Relaxed structures from a DFT study of rutile TiO2 with 2 Sc for Ti and 1 O vacancy in 8 formula units; lowest arrangement found, (110) film at -2% biaxial strain

They can include metastable forms, forms that only their symmetry keeps from distorting, and reference structures, such as a clean host or a free molecule. Many lattices were held, and may come from another functional. Learned potentials proposed many of the starting structures, and made any amorphous part.

A crystal, started in the rutile structure (Sc2Ti6O15), relaxed in PBEsol while clamped as a (110) film:
{"group": "Imm2", "cell": {"a": 6.23, "b": 11.937, "c": 6.938}, "sites": [["O", "2a", 0, 0, 0.3229], ["O", "2b", 0, 0.5, 0.313], ["O", "2b", 0, 0.5, 0.6904], ["O", "4d", 0, 0.2524, 0.6742], ["O", "4d", 0, 0.2549, 0.3], ["O", "8e", 0.1959, 0.1142, 0.9915], ["O", "8e", 0.207, 0.3847, 0.0091], ["Sc", "4d", 0, 0.2504, 0.9755], ["Ti", "2a", 0, 0, 0.0611], ["Ti", "2b", 0, 0.5, 0.0524], ["Ti", "4d", 0, 0.145, 0.4662], ["Ti", "4d", 0, 0.3817, 0.5178]]}

A crystal, started in the rutile structure (Sc2Ti6O15), relaxed in r2SCAN+rVV10 while clamped as a (110) film:
{"group": "Imm2", "cell": {"a": 6.23, "b": 11.982, "c": 6.893}, "sites": [["O", "2a", 0, 0, 0.3217], ["O", "2b", 0, 0.5, 0.3114], ["O", "2b", 0, 0.5, 0.6924], ["O", "4d", 0, 0.2534, 0.6751], ["O", "4d", 0, 0.2541, 0.3001], ["O", "8e", 0.1962, 0.1141, 0.9899], ["O", "8e", 0.2075, 0.3846, 0.0101], ["Sc", "4d", 0, 0.2503, 0.9782], ["Ti", "2a", 0, 0, 0.0585], ["Ti", "2b", 0, 0.5, 0.0488], ["Ti", "4d", 0, 0.1446, 0.4678], ["Ti", "4d", 0, 0.3818, 0.5171]]}

A crystal, started in the rutile structure (Sc2Ti6O15), relaxed in LDA while clamped as a (110) film:
{"group": "Imm2", "cell": {"a": 6.186, "b": 11.857, "c": 6.82}, "sites": [["O", "2a", 0, 0, 0.3247], ["O", "2b", 0, 0.5, 0.3121], ["O", "2b", 0, 0.5, 0.6949], ["O", "4d", 0, 0.2524, 0.6755], ["O", "4d", 0, 0.2562, 0.299], ["O", "8e", 0.1962, 0.1141, 0.9909], ["O", "8e", 0.2072, 0.3845, 0.0084], ["Sc", "4d", 0, 0.2503, 0.9786], ["Ti", "2a", 0, 0, 0.0601], ["Ti", "2b", 0, 0.5, 0.0465], ["Ti", "4d", 0, 0.1453, 0.4669], ["Ti", "4d", 0, 0.3819, 0.5172]]}
